Relaxed crystal structures

MoGa4 (Im-3m), relaxed in r2SCAN:
{"group": "Im-3m", "cell": {"a": 5.835}, "sites": [["Mo", "2a", 0, 0, 0], ["Ga", "8c", 0.25, 0.25, 0.25]]}

Ga4Te (P-3m1), relaxed in r2SCAN:
{"group": "P-3m1", "cell": {"a": 4.145, "c": 16.81}, "sites": [["Te", "2d", "1/3", "2/3", 0.3902], ["Ga", "2d", "2/3", "1/3", 0.3165], ["Ga", "2d", "2/3", "1/3", 0.1689], ["Ga", "2c", 0, 0, 0.1261], ["Ga", "2d", "1/3", "2/3", 0.0474]]}

Ga4As (P-3m1), relaxed in r2SCAN:
{"group": "P-3m1", "cell": {"a": 4.041, "c": 15.684}, "sites": [["As", "2d", "1/3", "2/3", 0.4021], ["Ga", "2d", "2/3", "1/3", 0.36], ["Ga", "2d", "2/3", "1/3", 0.1964], ["Ga", "2c", 0, 0, 0.1287], ["Ga", "2d", "1/3", "2/3", 0.0492]]}

MnGa4 (Im-3m), relaxed in r2SCAN:
{"group": "Im-3m", "cell": {"a": 5.568}, "sites": [["Mn", "2a", 0, 0, 0], ["Ga", "8c", 0.25, 0.25, 0.25]]}

MnGa4 (Im-3m), no spin, relaxed in r2SCAN:
{"group": "Im-3m", "cell": {"a": 5.526}, "sites": [["Mn", "2a", 0, 0, 0], ["Ga", "8c", 0.25, 0.25, 0.25]]}

VGa4 (Im-3m), relaxed in r2SCAN:
{"group": "Im-3m", "cell": {"a": 5.747}, "sites": [["V", "2a", 0, 0, 0], ["Ga", "8c", 0.25, 0.25, 0.25]]}

WGa4 (Im-3m), relaxed in r2SCAN:
{"group": "Im-3m", "cell": {"a": 5.844}, "sites": [["W", "2a", 0, 0, 0], ["Ga", "8c", 0.25, 0.25, 0.25]]}

PtGa4 (P4/mmm), relaxed in r2SCAN:
{"group": "P4/mmm", "cell": {"a": 4.24, "c": 5.285}, "sites": [["Pt", "1a", 0, 0, 0], ["Ga", "4i", 0, 0.5, 0.2679]]}
